Relaxed surfaces of HgCd4Te5 (R3m)

Miller indices refer to the conventional cell with roughly a = 4.7 Å, c = 57.3 Å. A slab's termination, or an adsorbate's site, needn't be the most stable one. Unless it was free, the lattice is the bulk crystal's, which may come from another functional.

A (11-20) slab (20 Cd, 5 Hg and 25 Te atoms), relaxed in r2SCAN+rVV10:
50
Lattice="7.8998 0 0 2.6333 18.5998 0 0 0 23.5019" pbc="T T F"
Te 5.282 17.697 6.819
Te 7.954 2.832 6.862
Te 5.329 6.548 6.863
Te 2.696 10.277 6.858
Te 7.961 13.994 6.855
Hg 0.263 0.209 7.69
Cd 5.556 3.923 7.687
Cd 2.936 7.653 7.674
Cd 8.198 11.369 7.674
Cd 5.56 15.079 7.665
Cd 1.173 3.606 9.312
Cd 6.432 7.324 9.318
Cd 3.799 11.05 9.315
Cd 9.066 14.77 9.311
Hg 6.385 18.438 9.264
Te 3.839 2.689 9.454
Te 1.214 6.434 9.453
Te 6.478 10.151 9.455
Te 3.845 13.875 9.456
Te 9.093 17.588 9.474
Te 7.845 2.775 11.751
Cd 5.153 3.629 11.751
Te 5.213 6.461 11.751
Cd 2.538 7.369 11.751
Te 2.582 10.193 11.751
Cd 7.802 11.089 11.751
Te 7.85 13.913 11.751
Cd 5.171 14.809 11.751
Te 5.22 17.628 11.751
Hg 10.455 18.553 11.751
Te 3.839 2.689 14.048
Te 1.214 6.434 14.049
Te 6.478 10.151 14.047
Te 3.845 13.875 14.046
Te 9.093 17.588 14.028
Cd 1.173 3.606 14.189
Cd 6.432 7.324 14.184
Cd 3.799 11.05 14.187
Cd 9.066 14.77 14.191
Hg 6.385 18.438 14.238
Hg 0.263 0.209 15.812
Cd 5.556 3.923 15.815
Cd 2.936 7.653 15.828
Cd 8.198 11.369 15.828
Cd 5.56 15.079 15.837
Te 7.954 2.832 16.64
Te 5.329 6.548 16.639
Te 2.696 10.277 16.644
Te 7.961 13.994 16.647
Te 5.282 17.697 16.683

A (0 1 -1 20) slab (20 Cd, 5 Hg and 25 Te atoms), relaxed in r2SCAN+rVV10 with the first 10 atoms held:
50
Lattice="4.5609 0 0 0 32.2391 0 0 0 23.5038" pbc="T T F"
Cd 2.28 22.528 11.748
Te 0 1.577 11.755
Cd 2.28 3.188 11.753
Te 0 8.026 11.756
Cd 2.28 9.634 11.751
Te 0 14.471 11.752
Hg 2.28 16.083 11.753
Te 0 20.921 11.755
Te 0 27.366 11.752
Cd 2.28 28.979 11.752
Te 0 20.807 6.845
Te 0 1.432 6.875
Te 0 7.874 6.872
Te 0 14.345 6.886
Te 0 27.231 6.861
Cd 2.28 2.753 7.689
Cd 2.28 9.199 7.681
Cd 2.28 15.671 7.703
Hg 2.28 22.129 7.679
Cd 2.28 28.55 7.679
Cd 0 0.07 9.322
Cd 0 6.52 9.323
Cd 0 12.963 9.318
Hg 0 19.458 9.291
Cd 0 25.871 9.305
Te 2.28 4.853 9.479
Te 2.28 11.298 9.471
Te 2.28 17.774 9.485
Te 2.28 24.207 9.488
Te 2.28 30.643 9.477
Te 2.28 4.85 14.033
Te 2.28 11.33 14.001
Te 2.28 17.75 14.04
Te 2.28 24.196 14.025
Te 2.28 30.64 14.03
Cd 0 0.066 14.184
Cd 0 6.516 14.182
Hg 0 13.019 14.233
Cd 0 19.412 14.184
Cd 0 25.86 14.188
Cd 2.28 2.745 15.817
Hg 2.28 9.22 15.771
Cd 2.28 15.669 15.846
Cd 2.28 22.106 15.827
Cd 2.28 28.541 15.821
Te 0 1.426 16.633
Te 0 7.905 16.614
Te 0 20.778 16.632
Te 0 27.221 16.635
Te 0 14.348 16.68

A (11-23) slab (20 Cd, 5 Hg and 25 Te atoms), relaxed in r2SCAN+rVV10 with the first 18 atoms held:
50
Lattice="7.8998 0 0 -1.3166 18.7391 0 0 0 25.3577" pbc="T T F"
Te 3.95 13.571 10.812
Cd 1.317 14.487 10.924
Te 1.317 17.258 11.264
Hg 6.583 18.182 11.377
Te 0 2.215 11.717
Cd 5.267 3.129 11.829
Te 5.267 5.903 12.169
Cd 2.633 6.827 12.282
Te 2.633 9.599 12.622
Cd 0 10.521 12.735
Te 0 13.293 13.075
Cd 5.267 14.21 13.188
Te 5.267 16.98 13.527
Hg 2.633 17.904 13.641
Te 3.95 1.938 13.981
Cd 1.317 2.852 14.093
Te 1.317 5.626 14.433
Cd 6.583 6.549 14.546
Te 0.058 2.499 6.868
Te 5.381 6.574 7.349
Cd 5.81 3.854 7.708
Te 2.763 10.218 7.829
Cd 2.981 7.496 8.327
Te 0.238 13.965 8.369
Cd 0.4 11.25 8.79
Te 5.58 17.69 8.76
Cd 1.129 3.198 9.234
Cd 5.74 14.992 9.244
Te 3.92 2.565 9.425
Hg 3.188 18.61 9.639
Cd 6.556 7.009 9.83
Te 1.294 6.024 9.939
Cd 3.9 10.763 10.314
Te 6.558 9.808 10.379
Te 6.546 9.363 14.912
Cd 3.849 10.214 15.119
Te 3.936 13.063 15.397
Cd 1.217 13.894 15.546
Te 1.004 16.744 15.681
Cd 5.652 3.071 15.849
Hg 6.141 18.093 15.945
Cd 3.026 6.675 16.325
Te 0.174 1.927 16.544
Cd 0.384 10.316 16.815
Te 5.456 5.562 16.965
Cd 5.762 14.011 17.246
Hg 3.101 16.697 17.258
Te 2.783 9.163 17.495
Te 0.225 12.838 17.959
Te 5.467 16.567 18.375

A (11-20) slab (32 Cd, 8 Hg and 40 Te atoms), relaxed in r2SCAN+rVV10 with the first 20 atoms held:
80
Lattice="7.8998 0 0 2.6333 18.5998 0 0 0 30.3433" pbc="T T F"
Te 3.95 2.791 14.031
Cd 1.317 3.712 14.031
Te 1.317 6.507 14.031
Cd 6.583 7.437 14.031
Te 6.583 10.23 14.031
Cd 3.95 11.159 14.031
Te 3.95 13.952 14.031
Cd 9.216 14.876 14.031
Te 9.216 17.667 14.031
Hg 6.583 18.598 14.031
Te 7.9 2.791 16.312
Cd 5.267 3.712 16.312
Te 5.267 6.507 16.312
Cd 2.633 7.437 16.312
Te 2.633 10.23 16.312
Cd 7.9 11.159 16.312
Te 7.9 13.952 16.312
Cd 5.267 14.876 16.312
Te 5.267 17.667 16.312
Hg 2.633 18.598 16.312
Te 5.348 17.756 6.742
Te 8.042 2.889 6.793
Te 5.417 6.613 6.797
Te 2.781 10.34 6.795
Te 8.046 14.063 6.789
Cd 5.658 3.996 7.65
Cd 3.033 7.723 7.643
Cd 8.296 11.446 7.641
Cd 5.652 15.151 7.63
Hg 0.339 0.275 7.666
Hg 6.513 18.523 9.143
Cd 1.291 3.682 9.216
Cd 6.547 7.408 9.23
Cd 3.912 11.132 9.227
Cd 9.177 14.853 9.221
Te 3.95 2.763 9.432
Te 1.32 6.506 9.436
Te 6.585 10.23 9.437
Te 3.95 13.953 9.441
Te 9.198 17.663 9.481
Te 5.334 17.7 11.64
Te 7.948 2.844 11.652
Cd 5.274 3.717 11.736
Te 5.314 6.537 11.658
Cd 2.652 7.449 11.746
Te 2.682 10.263 11.658
Cd 7.918 11.171 11.746
Te 7.949 13.984 11.657
Cd 5.285 14.891 11.749
Hg 0.059 0.035 11.776
Hg 4.008 0.035 18.567
Cd 1.324 3.717 18.607
Cd 6.602 7.449 18.597
Cd 3.968 11.171 18.597
Cd 9.235 14.891 18.594
Te 3.998 2.844 18.691
Te 1.364 6.537 18.685
Te 6.632 10.263 18.685
Te 3.999 13.984 18.686
Te 9.284 17.7 18.703
Te 7.9 2.763 20.912
Te 5.27 6.506 20.907
Te 2.635 10.23 20.906
Te 7.899 13.953 20.903
Te 5.248 17.663 20.863
Cd 5.241 3.682 21.127
Cd 2.597 7.408 21.113
Cd 7.862 11.132 21.116
Cd 5.228 14.853 21.122
Hg 10.463 18.523 21.201
Hg 4.289 0.275 22.678
Cd 1.708 3.996 22.694
Cd 6.983 7.723 22.7
Cd 4.346 11.446 22.702
Cd 9.602 15.151 22.714
Te 1.467 6.613 23.546
Te 6.731 10.34 23.548
Te 4.092 2.889 23.551
Te 4.097 14.063 23.554
Te 9.297 17.756 23.601

A (0 1 -1 20) slab (32 Cd, 8 Hg and 40 Te atoms), relaxed in r2SCAN+rVV10 with the first 20 atoms held:
80
Lattice="4.5609 0 0 0 32.2391 0 0 0 30.3402" pbc="T T F"
Te 2.28 4.8 14.035
Cd 0 6.408 14.03
Te 2.28 11.245 14.031
Hg 0 12.857 14.032
Te 2.28 17.695 14.034
Cd 0 19.301 14.026
Te 2.28 24.14 14.031
Cd 0 25.752 14.031
Te 2.28 30.59 14.033
Cd 0 32.201 14.032
Te 0 1.574 16.314
Cd 2.28 3.182 16.309
Te 0 8.018 16.309
Hg 2.28 9.631 16.31
Te 0 14.469 16.313
Cd 2.28 16.075 16.305
Te 0 20.914 16.309
Cd 2.28 22.526 16.31
Te 0 27.364 16.312
Cd 2.28 28.975 16.311
Te 0 1.393 6.797
Te 0 7.846 6.799
Te 0 14.305 6.796
Te 0 20.783 6.771
Te 0 27.188 6.786
Cd 2.28 2.7 7.645
Cd 2.28 9.153 7.647
Hg 2.28 22.088 7.649
Cd 2.28 28.494 7.637
Cd 2.28 15.612 7.652
Cd 0 0.011 9.229
Cd 0 6.46 9.228
Cd 0 12.912 9.217
Hg 0 19.395 9.186
Cd 0 25.808 9.214
Te 2.28 4.799 9.441
Te 2.28 11.252 9.443
Te 2.28 17.716 9.437
Te 2.28 30.588 9.439
Te 2.28 24.154 9.467
Te 0 1.515 11.661
Cd 2.28 3.166 11.749
Te 0 7.964 11.661
Cd 2.28 9.613 11.746
Te 0 14.408 11.653
Hg 2.28 16.062 11.741
Te 0 20.854 11.657
Te 0 27.306 11.657
Cd 2.28 28.957 11.748
Cd 2.28 22.492 11.755
Hg 0 6.352 18.57
Cd 0 12.826 18.591
Cd 0 19.276 18.593
Cd 0 25.729 18.598
Cd 0 32.182 18.604
Te 2.28 4.709 18.695
Te 2.28 11.183 18.69
Te 2.28 17.626 18.683
Te 2.28 24.078 18.682
Te 2.28 30.532 18.683
Te 0 1.594 20.895
Te 0 8.012 20.886
Te 0 14.46 20.904
Te 0 20.91 20.9
Te 0 27.36 20.906
Cd 2.28 9.667 21.116
Cd 2.28 16.121 21.116
Cd 2.28 22.571 21.111
Cd 2.28 29.022 21.105
Hg 2.28 3.273 21.195
Cd 0 5.949 22.713
Cd 0 12.36 22.7
Cd 0 18.812 22.697
Cd 0 25.257 22.697
Hg 0 31.716 22.661
Te 2.28 11.051 23.549
Te 2.28 17.506 23.547
Te 2.28 23.951 23.545
Te 2.28 30.414 23.532
Te 2.28 4.654 23.603
